Relaxed structures: P2/c YTaO4(001) on Pca21 Bi2MoO6(120)

4 cells of YTaO4(001) on 1 of Bi2MoO6(120), with [010] along [001]; the film is strained by +0.8% and −4.4% in the plane and +1.8% along its normal. The learned potential PET-MAD placed the film on the substrate, for up to three pairs of terminations. DFT then relaxed up to 6 Å on each side of the interface, with the rest of the substrate held and the rest of the film rigid, and the same atoms of each slab alone.

The interface (32 Bi, 16 Mo, 208 O, 28 Ta and 28 Y atoms), relaxed in r2SCAN+rVV10:
312
Lattice="5.4732 0 0 0 19.5393 0 0 0 51.84" pbc="T T F"
O 0.156 5.179 6.63
O 3.651 7.038 7.174
Mo 5.077 6.279 7.813
O 0.628 7.691 8.327
O 0.793 13.963 8.488
Bi 0.195 2.268 8.622
O 1.781 5.245 8.802
Bi 2.814 11.96 8.799
O 3.595 3.028 8.891
O 1.574 0.433 8.988
O 1.47 10.358 8.97
O 4.472 0.548 9.108
Bi 2.615 8.443 9.089
O 4.085 10.295 9.056
Bi 0.206 18.336 9.348
O 4.462 5.443 9.365
O 4.035 15.301 9.403
Mo 2.772 4.371 9.879
Mo 5.345 14.275 9.924
O 1.313 3.134 10.419
O 4.475 12.756 10.503
Bi 2.801 0.66 10.736
O 1.829 12.81 10.678
Bi 5.444 10.233 10.751
O 1.533 8.384 11.075
O 4.279 8.361 11.139
O 1.622 18.218 11.057
O 4.364 18.231 11.098
O 0.659 15.278 11.216
O 4.126 3.127 11.375
O 2.785 5.421 11.359
Bi 0.1 6.636 11.635
O 0.519 1.037 11.673
O 3.263 10.809 11.732
Bi 2.857 16.432 11.668
Mo 2.788 12.482 12.192
Mo 0.075 2.747 12.321
O 3.452 14.115 12.7
O 0.578 4.409 12.874
Bi 2.802 8.713 12.877
Bi 0.033 18.65 12.935
O 0.512 9.777 13.275
O 1.467 12.21 13.312
O 3.339 19.484 13.317
O 2.032 2.37 13.382
O 1.545 6.947 13.401
O 4.35 16.717 13.415
O 4.282 6.89 13.485
O 1.613 16.672 13.48
O 4.769 2.103 13.778
Bi 2.755 5.149 13.76
Bi 0.076 14.911 13.778
O 4.203 11.834 13.868
Mo 2.839 1.269 14.52
Mo 0.102 11.001 14.61
O 1.467 0.436 15.262
Bi 0.018 7.121 15.37
O 2.032 10.167 15.352
Bi 2.813 16.898 15.352
O 1.545 5.38 15.645
O 4.282 5.323 15.729
O 4.769 9.899 15.748
O 1.613 15.092 15.716
O 4.35 15.137 15.65
O 4.203 0.06 15.818
O 0.602 12.325 15.813
O 3.249 2.493 15.855
O 0.602 17.612 16.085
Bi 0.018 3.487 16.216
O 3.249 7.827 16.159
Bi 2.813 13.271 16.203
Mo 2.839 9.52 16.798
Mo 0.102 19.221 16.866
Bi 2.755 5.715 17.448
O 0.512 1.376 17.506
Bi 0.076 15.471 17.461
O 3.339 11.13 17.579
O 0.512 6.71 17.809
O 1.467 9.142 17.847
O 1.545 3.879 17.935
O 4.35 13.649 17.949
O 3.339 16.417 17.851
O 2.032 18.842 17.916
O 4.282 3.823 18.019
O 1.613 13.605 18.014
Bi 2.755 2.081 18.294
Bi 0.076 11.844 18.312
O 4.769 18.575 18.312
O 4.203 8.766 18.402
Mo 0.102 7.933 19.144
Mo 2.839 17.741 19.055
O 1.467 16.908 19.796
Bi 0.018 4.054 19.904
O 2.032 7.099 19.886
Bi 2.813 13.831 19.886
O 4.323 2.203 20.217
O 1.545 2.312 20.179
O 4.35 12.069 20.184
O 4.199 16.318 20.198
O 4.762 6.843 20.279
O 0.637 9.276 20.308
O 3.213 4.716 20.448
O 1.632 12.024 20.357
O 3.335 18.882 20.402
Bi 5.466 0.416 20.713
Bi 2.785 10.157 20.851
O 0.928 14.57 21.015
Mo 2.813 6.321 21.258
Mo 5.392 16.033 21.472
Bi 2.752 2.569 22.029
Bi 0.136 12.282 22.043
O 1.349 5.895 22.145
O 0.411 17.581 22.203
O 3.316 7.8 22.29
O 4.323 0.727 22.512
O 0.575 3.464 22.499
O 1.557 0.742 22.57
O 1.533 10.647 22.621
O 4.213 10.657 22.612
O 4.051 5.287 22.718
O 4.451 15.319 22.744
Bi 0.258 8.565 23.082
Bi 2.716 18.519 23.073
Mo 0.06 4.872 23.594
O 2.898 13.194 24.08
O 1.71 15.656 24.119
O 0.175 6.609 24.316
Bi 5.459 0.912 24.402
O 3.08 2.15 24.55
O 2.001 4.624 24.474
Bi 2.97 10.638 24.5
O 1.821 8.809 24.571
O 1.211 18.547 24.704
O 4.467 9.014 24.795
O 4.085 18.855 24.755
O 4.844 3.979 24.945
Bi 3.229 7.197 24.877
Bi 5.326 16.931 25.026
Mo 2.202 14.335 25.2
Mo 2.785 3.538 25.642
O 0.823 13.481 25.916
O 3.52 14.811 26.411
O 1.355 3.013 26.554
O 1.21 16.029 26.733
O 3.469 4.904 26.832
O 3.857 2.255 27.049
O 3.493 7.641 27.001
O 3.671 11.902 26.975
O 4.01 17.38 27
O 1.295 10.228 27.102
O 1.314 0.432 27.226
O 0.989 5.771 27.255
Y 4.949 13.684 27.902
Ta 2.671 16.404 27.897
Y 5.209 4.028 28.024
Ta 2.44 1.575 28.122
Ta 2.467 6.42 28.109
Y 5.183 8.896 28.085
Ta 2.386 11.264 28.145
Y 5.255 18.758 28.249
O 1.318 12.691 28.729
O 1.425 7.783 28.919
O 1.541 17.549 28.867
O 1.362 2.763 29.068
O 3.267 15.013 29.069
O 3.423 0.345 29.242
O 3.436 10.078 29.265
O 3.291 5.313 29.451
O 4.021 2.766 29.645
O 4.087 7.624 29.597
O 3.918 12.508 29.594
O 4.053 17.349 29.623
O 0.451 14.944 29.721
O 0.613 10.196 29.803
O 0.513 5.16 29.888
O 0.585 0.308 29.986
Ta 4.782 11.22 30.732
Y 2.206 13.666 30.668
Ta 4.82 1.488 30.796
Y 2.269 3.856 30.806
Ta 4.812 6.303 30.775
Y 2.287 8.719 30.768
Ta 4.854 16.056 30.752
Y 2.322 18.5 30.786
O 0.531 12.35 31.544
O 0.576 7.423 31.605
O 0.614 17.147 31.587
O 0.582 2.53 31.67
O 4.053 0.129 32
O 4.085 9.906 31.988
O 4.036 14.757 31.952
O 4.067 5.021 32.063
O 3.426 2.453 32.21
O 3.406 7.349 32.201
O 3.368 12.219 32.17
O 3.437 17.103 32.223
O 1.44 0.033 32.599
O 1.44 4.918 32.599
O 1.44 9.802 32.599
O 1.44 14.687 32.599
Ta 2.655 1.146 33.433
Y 5.186 3.604 33.437
Ta 2.655 6.031 33.433
Y 5.186 8.489 33.437
Ta 2.655 10.916 33.433
Y 5.186 13.374 33.437
Ta 2.655 15.801 33.433
Y 5.186 18.259 33.437
O 1.43 2.284 34.255
O 1.43 7.169 34.255
O 1.43 12.054 34.255
O 1.43 16.939 34.255
O 3.38 4.739 34.717
O 3.38 9.624 34.717
O 3.38 14.509 34.717
O 3.38 19.394 34.717
O 4.058 2.171 34.824
O 4.058 7.055 34.824
O 4.058 11.94 34.824
O 4.058 16.825 34.824
O 0.532 4.624 35.285
O 0.532 9.508 35.285
O 0.532 14.393 35.285
O 0.532 19.278 35.285
Ta 4.783 0.878 36.106
Y 2.248 3.305 36.104
Ta 4.783 5.763 36.106
Y 2.248 8.19 36.104
Ta 4.783 10.648 36.106
Y 2.248 13.075 36.104
Ta 4.783 15.533 36.106
Y 2.248 17.96 36.104
O 0.522 1.993 36.941
O 0.522 6.878 36.941
O 0.522 11.763 36.941
O 0.522 16.648 36.941
O 4.078 4.46 37.398
O 4.078 9.345 37.398
O 4.078 14.23 37.398
O 4.078 19.115 37.398
O 3.357 1.875 37.493
O 3.357 6.76 37.493
O 3.357 11.644 37.493
O 3.357 16.529 37.493
O 1.44 4.342 37.949
O 1.44 9.227 37.949
O 1.44 14.112 37.949
O 1.44 18.997 37.949
Ta 2.655 0.571 38.784
Y 5.186 3.029 38.788
Ta 2.655 5.456 38.784
Y 5.186 7.914 38.788
Ta 2.655 10.341 38.784
Y 5.186 12.799 38.788
Ta 2.655 15.225 38.784
Y 5.186 17.684 38.788
O 1.43 1.709 39.605
O 1.43 6.594 39.605
O 1.43 11.479 39.605
O 1.43 16.364 39.605
O 3.425 4.159 39.998
O 3.425 9.044 39.998
O 3.425 13.929 39.998
O 3.425 18.813 39.998
O 4.047 1.611 40.24
O 4.047 6.495 40.24
O 4.047 11.38 40.24
O 4.047 16.265 40.24
O 0.606 4.093 40.612
O 0.606 8.978 40.612
O 0.606 13.863 40.612
O 0.606 18.748 40.612
Ta 4.848 0.306 41.449
Ta 4.848 5.191 41.449
Ta 4.848 10.075 41.449
Ta 4.848 14.96 41.449
Y 2.281 2.759 41.472
Y 2.281 7.643 41.472
Y 2.281 12.528 41.472
Y 2.281 17.413 41.472
O 0.574 1.429 42.34
O 0.574 6.314 42.34
O 0.574 11.199 42.34
O 0.574 16.084 42.34
O 4.016 3.894 42.551
O 4.016 8.779 42.551
O 4.016 13.664 42.551
O 4.016 18.549 42.551
O 3.44 1.42 43.067
O 3.44 6.305 43.067
O 3.44 11.19 43.067
O 3.44 16.075 43.067
O 1.375 3.756 43.373
O 1.375 8.641 43.373
O 1.375 13.526 43.373
O 1.375 18.411 43.373
Y 5.151 2.604 44.127
Y 5.151 7.489 44.127
Y 5.151 12.374 44.127
Y 5.151 17.259 44.127
Ta 2.491 0.152 44.178
Ta 2.491 5.037 44.178
Ta 2.491 9.922 44.178
Ta 2.491 14.806 44.178
O 1.283 1.203 45.082
O 1.283 6.088 45.082
O 1.283 10.973 45.082
O 1.283 15.858 45.082
O 3.743 4.148 45.199
O 3.743 9.033 45.199
O 3.743 13.918 45.199
O 3.743 18.803 45.199

The strained slab of P2/c YTaO4(001) alone (112 O, 28 Ta and 28 Y atoms), relaxed in r2SCAN+rVV10:
168
Lattice="5.4732 0 0 0 19.5393 0 0 0 32" pbc="T T F"
O 3.764 2.467 6.923
O 3.764 7.352 6.924
O 3.764 12.237 6.924
O 3.764 17.122 6.923
O 1.323 0.54 7.048
O 1.323 5.424 7.048
O 1.324 10.309 7.049
O 1.324 15.194 7.049
Ta 2.515 1.602 7.96
Y 5.17 4.038 7.973
Ta 2.515 6.487 7.96
Y 5.17 8.923 7.973
Ta 2.516 11.372 7.96
Y 5.17 13.808 7.973
Ta 2.516 16.257 7.96
Y 5.17 18.693 7.973
O 1.377 2.885 8.738
O 1.377 7.77 8.738
O 1.377 12.655 8.738
O 1.377 17.54 8.738
O 3.46 0.321 9.066
O 3.46 5.206 9.066
O 3.461 10.091 9.066
O 3.461 14.975 9.066
O 4.009 2.728 9.551
O 4.01 7.612 9.552
O 4.009 12.497 9.551
O 4.009 17.382 9.551
O 0.593 0.329 9.767
O 0.593 5.214 9.767
O 0.594 10.099 9.767
O 0.593 14.984 9.767
Y 2.293 3.869 10.634
Y 2.294 8.754 10.634
Y 2.294 13.639 10.634
Y 2.293 18.523 10.634
Ta 4.85 1.442 10.664
Ta 4.85 6.326 10.664
Ta 4.85 11.211 10.664
Ta 4.85 16.096 10.663
O 0.606 2.548 11.491
O 0.606 7.433 11.491
O 0.606 12.318 11.491
O 0.605 17.203 11.491
O 4.067 0.128 11.876
O 4.067 5.013 11.876
O 4.067 9.897 11.876
O 4.067 14.782 11.876
O 3.435 2.463 12.108
O 3.436 7.348 12.108
O 3.435 12.233 12.108
O 3.435 17.118 12.108
O 1.456 0.042 12.491
O 1.456 4.927 12.491
O 1.456 9.812 12.491
O 1.456 14.697 12.491
Ta 2.67 1.155 13.325
Y 5.202 3.614 13.33
Ta 2.67 6.04 13.325
Y 5.202 8.499 13.33
Ta 2.67 10.925 13.325
Y 5.202 13.383 13.33
Ta 2.67 15.81 13.325
Y 5.202 18.268 13.33
O 1.446 2.294 14.147
O 1.446 7.179 14.147
O 1.446 12.064 14.147
O 1.446 16.948 14.147
O 3.396 4.749 14.609
O 3.396 9.634 14.609
O 3.396 14.518 14.609
O 3.396 19.403 14.609
O 4.074 2.18 14.716
O 4.074 7.065 14.716
O 4.074 11.95 14.716
O 4.074 16.834 14.716
O 0.548 4.633 15.177
O 0.548 9.518 15.177
O 0.548 14.403 15.177
O 0.548 19.288 15.177
Ta 4.799 0.888 15.998
Y 2.264 3.315 15.996
Ta 4.799 5.772 15.998
Y 2.264 8.2 15.996
Ta 4.799 10.657 15.998
Y 2.264 13.084 15.996
Ta 4.799 15.542 15.998
Y 2.264 17.969 15.996
O 0.538 2.002 16.833
O 0.538 6.887 16.833
O 0.538 11.772 16.833
O 0.538 16.657 16.833
O 4.094 4.47 17.29
O 4.094 9.355 17.29
O 4.094 14.239 17.29
O 4.094 19.124 17.29
O 3.373 1.884 17.385
O 3.373 6.769 17.385
O 3.373 11.654 17.385
O 3.373 16.539 17.385
O 1.456 4.352 17.841
O 1.456 9.237 17.841
O 1.456 14.121 17.841
O 1.456 19.006 17.841
Ta 2.67 0.58 18.676
Y 5.202 3.039 18.68
Ta 2.67 5.465 18.676
Y 5.202 7.923 18.68
Ta 2.67 10.35 18.676
Y 5.202 12.808 18.68
Ta 2.67 15.235 18.676
Y 5.202 17.693 18.68
O 1.446 1.719 19.497
O 1.446 6.604 19.497
O 1.446 11.488 19.497
O 1.446 16.373 19.497
O 3.441 4.168 19.89
O 3.441 9.053 19.89
O 3.441 13.938 19.89
O 3.441 18.823 19.89
O 4.063 1.62 20.132
O 4.063 6.505 20.132
O 4.063 11.39 20.132
O 4.063 16.274 20.132
O 0.621 4.103 20.505
O 0.621 8.988 20.505
O 0.621 13.872 20.505
O 0.621 18.757 20.505
Ta 4.864 0.315 21.341
Ta 4.864 5.2 21.341
Ta 4.864 10.085 21.341
Ta 4.864 14.97 21.341
Y 2.297 2.768 21.365
Y 2.297 7.653 21.365
Y 2.297 12.538 21.365
Y 2.297 17.422 21.365
O 0.59 1.438 22.232
O 0.59 6.323 22.232
O 0.59 11.208 22.232
O 0.59 16.093 22.232
O 4.032 3.904 22.443
O 4.032 8.789 22.443
O 4.032 13.674 22.443
O 4.032 18.558 22.443
O 3.456 1.429 22.959
O 3.456 6.314 22.959
O 3.456 11.199 22.959
O 3.456 16.084 22.959
O 1.391 3.766 23.265
O 1.391 8.651 23.265
O 1.391 13.536 23.265
O 1.391 18.42 23.265
Y 5.167 2.614 24.019
Y 5.167 7.498 24.019
Y 5.167 12.383 24.019
Y 5.167 17.268 24.019
Ta 2.507 0.161 24.07
Ta 2.507 5.046 24.07
Ta 2.507 9.931 24.07
Ta 2.507 14.816 24.07
O 1.299 1.213 24.974
O 1.299 6.098 24.974
O 1.299 10.982 24.974
O 1.299 15.867 24.974
O 3.759 4.158 25.092
O 3.759 9.043 25.092
O 3.759 13.927 25.092
O 3.759 18.812 25.092

The interface (32 Bi, 16 Mo, 208 O, 28 Ta and 28 Y atoms), relaxed in r2SCAN+rVV10:
312
Lattice="5.4732 0 0 0 19.5393 0 0 0 51.84" pbc="T T F"
O 0.053 4.756 6.511
O 3.949 7.05 6.705
Bi 0.393 9.632 7.176
Mo 5.235 6.16 7.444
O 0.997 7.616 7.423
Bi 0.252 2.236 8.4
O 0.563 13.895 8.384
O 1.814 5.393 8.596
O 1.804 10.002 8.59
O 3.712 3.267 8.655
O 1.604 0.465 8.828
O 4.542 9.585 8.76
O 4.474 0.601 8.913
O 4.536 5.757 9.069
Bi 2.831 8.184 9.165
Bi 0.222 18.354 9.177
O 3.888 15.178 9.476
Mo 2.758 4.421 9.679
Mo 5.296 14.213 9.882
O 1.367 3.258 10.175
Bi 2.857 0.572 10.625
O 1.827 13.014 10.619
Bi 5.406 10.252 10.732
O 4.615 12.747 10.742
O 1.609 18.23 10.877
O 4.365 18.286 10.893
O 1.493 8.42 10.963
O 0.664 15.398 11.043
O 2.952 5.499 11.12
O 4.227 8.393 11.082
O 4.144 3.149 11.196
O 0.559 1.127 11.457
O 3.229 10.775 11.512
Bi 2.798 16.29 11.474
Bi 0.072 6.602 11.557
Mo 2.772 12.544 11.969
Mo 0.07 2.737 12.17
O 3.346 14.204 12.619
O 0.607 4.431 12.681
Bi 2.738 8.821 12.783
Bi 0.043 18.538 12.771
O 0.512 9.777 13.119
O 2.032 2.37 13.226
O 1.545 6.947 13.245
O 1.467 12.21 13.156
O 3.339 19.484 13.161
O 4.282 6.89 13.328
O 1.613 16.672 13.323
O 4.35 16.717 13.258
O 4.769 2.103 13.622
Bi 2.755 5.149 13.604
Bi 0.076 14.911 13.622
O 4.203 11.834 13.712
Mo 2.839 1.269 14.364
Mo 0.102 11.001 14.453
O 1.467 0.436 15.105
Bi 0.018 7.121 15.213
O 2.032 10.167 15.196
Bi 2.813 16.898 15.196
O 1.545 5.38 15.489
O 4.35 15.137 15.494
O 4.282 5.323 15.573
O 4.769 9.899 15.591
O 1.613 15.092 15.559
O 4.203 0.06 15.661
O 3.249 2.493 15.698
O 0.602 12.325 15.656
O 0.602 17.612 15.929
O 3.249 7.827 16.002
Bi 2.813 13.271 16.046
Bi 0.018 3.487 16.059
Mo 2.839 9.52 16.642
Mo 0.102 19.221 16.71
O 0.512 1.376 17.349
Bi 2.755 5.715 17.292
Bi 0.076 15.471 17.305
O 3.339 11.13 17.423
O 0.512 6.71 17.653
O 1.467 9.142 17.69
O 3.339 16.417 17.695
O 1.545 3.879 17.779
O 4.35 13.649 17.792
O 2.032 18.842 17.76
O 4.282 3.823 17.863
O 1.613 13.605 17.858
Bi 2.755 2.081 18.138
O 4.203 8.766 18.246
Bi 0.076 11.844 18.156
O 4.769 18.575 18.156
Mo 2.839 17.741 18.898
Mo 0.102 7.933 18.987
O 1.467 16.908 19.639
Bi 0.018 4.054 19.747
O 2.032 7.099 19.73
Bi 2.813 13.831 19.73
O 1.545 2.312 20.023
O 4.35 12.069 20.028
O 4.301 2.227 20.051
O 0.654 9.292 20.137
O 1.653 12.024 20.144
O 4.744 6.903 20.163
O 4.199 16.471 20.196
O 3.282 18.971 20.192
O 3.264 4.71 20.336
Bi 0.052 0.388 20.445
Bi 2.762 10.191 20.596
O 0.702 14.528 20.689
Mo 2.761 6.29 21.134
Mo 0.017 16.119 21.386
Bi 2.811 2.512 21.818
O 0.522 17.829 21.843
O 1.302 5.747 21.922
Bi 0.096 12.372 21.911
O 1.6 0.682 22.214
O 4.342 0.707 22.224
O 3.153 7.736 22.28
O 1.626 10.634 22.441
O 4.333 10.551 22.434
O 0.443 3.383 22.45
Bi 2.721 18.277 22.529
O 4.019 5.361 22.66
O 4.582 15.604 22.735
Bi 0.227 8.595 22.93
O 1.854 15.72 22.895
O 3.419 13.213 23.276
Mo 5.452 4.803 23.545
Bi 0.099 0.845 23.968
Mo 2.313 14.424 24.049
O 0.434 6.494 24.218
Bi 3.024 10.748 24.161
O 0.908 13.417 24.225
O 1.524 18.613 24.366
O 4.265 18.679 24.387
O 3.154 1.794 24.543
O 1.904 4.277 24.467
O 1.716 8.967 24.515
O 4.349 8.962 24.558
Bi 3.001 7.298 24.713
O 4.639 3.959 24.85
Mo 2.661 3.192 25.641
O 2.689 15.035 25.692
Bi 2.891 19.241 25.767
O 1.289 2.361 26.383
O 3.128 4.549 26.935
O 3.338 7.727 27.034
O 3.8 2.185 27.103
O 3.42 12.209 27.068
O 3.4 17.46 27.134
O 0.322 14.235 27.198
O 0.374 9.558 27.286
O 0.294 19.247 27.266
O 0.374 4.755 27.431
Y 2 15.597 27.904
Ta 4.619 3.638 28.142
Ta 4.597 13.21 28.112
Ta 4.665 8.482 28.161
Y 1.993 10.862 28.234
Y 1.897 1.218 28.326
Y 2.072 5.957 28.277
Ta 4.69 18.193 28.305
O 0.382 16.836 28.838
O 0.304 7.208 28.927
O 0.307 12.027 28.97
O 0.278 2.429 29.108
O 3.688 14.57 29.15
O 3.76 9.733 29.309
O 3.712 19.481 29.39
O 3.815 4.784 29.502
O 3.097 2.449 29.734
O 3.203 7.348 29.73
O 3.176 12.201 29.748
O 3.265 17.069 29.74
O 1.113 14.56 29.912
O 1.14 9.72 30.015
O 1.054 19.392 29.963
O 1.208 4.946 30.092
Ta 2.33 13.509 30.846
Y 4.933 15.904 30.803
Y 4.875 1.325 30.873
Ta 2.356 3.742 30.926
Y 4.919 6.197 30.872
Ta 2.37 8.608 30.889
Y 4.902 11.079 30.876
Ta 2.385 18.346 30.854
O 1.118 2.625 31.743
O 1.139 7.514 31.716
O 1.126 12.395 31.705
O 1.148 17.217 31.656
O 3.133 14.811 32.049
O 3.096 0.133 32.103
O 3.134 9.931 32.102
O 3.135 5.037 32.173
O 3.759 2.698 32.318
O 3.767 7.598 32.314
O 3.767 12.477 32.328
O 3.783 17.353 32.308
O 0.267 0.241 32.709
O 0.267 5.126 32.709
O 0.267 10.011 32.709
O 0.267 14.896 32.709
Y 1.995 1.554 33.548
Ta 4.526 4.013 33.544
Y 1.995 6.439 33.548
Ta 4.526 8.898 33.544
Y 1.995 11.324 33.548
Ta 4.526 13.782 33.544
Y 1.995 16.209 33.548
Ta 4.526 18.667 33.544
O 0.277 2.874 34.365
O 0.277 7.759 34.365
O 0.277 12.644 34.365
O 0.277 17.529 34.365
O 3.8 0.419 34.827
O 3.8 5.304 34.827
O 3.8 10.189 34.827
O 3.8 15.074 34.827
O 3.122 2.988 34.934
O 3.122 7.873 34.934
O 3.122 12.758 34.934
O 3.122 17.643 34.934
O 1.175 0.535 35.395
O 1.175 5.42 35.395
O 1.175 10.305 35.395
O 1.175 15.19 35.395
Y 4.932 1.853 36.214
Ta 2.397 4.281 36.216
Y 4.932 6.738 36.214
Ta 2.397 9.165 36.216
Y 4.932 11.623 36.214
Ta 2.397 14.05 36.216
Y 4.932 16.508 36.214
Ta 2.397 18.935 36.216
O 1.185 3.166 37.051
O 1.185 8.05 37.051
O 1.185 12.935 37.051
O 1.185 17.82 37.051
O 3.102 0.698 37.508
O 3.102 5.583 37.508
O 3.102 10.468 37.508
O 3.102 15.353 37.508
O 3.824 3.284 37.603
O 3.824 8.169 37.603
O 3.824 13.054 37.603
O 3.824 17.939 37.603
O 0.267 0.816 38.059
O 0.267 5.701 38.059
O 0.267 10.586 38.059
O 0.267 15.471 38.059
Y 1.995 2.13 38.898
Ta 4.526 4.588 38.894
Y 1.995 7.014 38.898
Ta 4.526 9.473 38.894
Y 1.995 11.899 38.898
Ta 4.526 14.357 38.894
Y 1.995 16.784 38.898
Ta 4.526 19.242 38.894
O 0.277 3.449 39.715
O 0.277 8.334 39.715
O 0.277 13.219 39.715
O 0.277 18.104 39.715
O 3.755 1 40.108
O 3.755 5.885 40.108
O 3.755 10.77 40.108
O 3.755 15.654 40.108
O 3.134 3.548 40.35
O 3.134 8.433 40.35
O 3.134 13.318 40.35
O 3.134 18.203 40.35
O 1.102 1.066 40.723
O 1.102 5.95 40.723
O 1.102 10.835 40.723
O 1.102 15.72 40.723
Y 4.899 2.4 41.583
Ta 2.333 4.853 41.559
Y 4.899 7.285 41.583
Ta 2.333 9.738 41.559
Y 4.899 12.17 41.583
Ta 2.333 14.623 41.559
Y 4.899 17.055 41.583
Ta 2.333 19.508 41.559
O 1.133 3.73 42.45
O 1.133 8.614 42.45
O 1.133 13.499 42.45
O 1.133 18.384 42.45
O 3.164 1.264 42.661
O 3.164 6.149 42.661
O 3.164 11.034 42.661
O 3.164 15.919 42.661
O 3.74 3.739 43.177
O 3.74 8.624 43.177
O 3.74 13.508 43.177
O 3.74 18.393 43.177
O 0.332 1.402 43.483
O 0.332 6.287 43.483
O 0.332 11.172 43.483
O 0.332 16.057 43.483
Y 2.029 2.555 44.237
Y 2.029 7.439 44.237
Y 2.029 12.324 44.237
Y 2.029 17.209 44.237
Ta 4.689 0.122 44.288
Ta 4.689 5.007 44.288
Ta 4.689 9.892 44.288
Ta 4.689 14.777 44.288
O 0.424 3.955 45.192
O 0.424 8.84 45.192
O 0.424 13.725 45.192
O 0.424 18.61 45.192
O 3.438 1.01 45.31
O 3.438 5.895 45.31
O 3.438 10.78 45.31
O 3.438 15.665 45.31
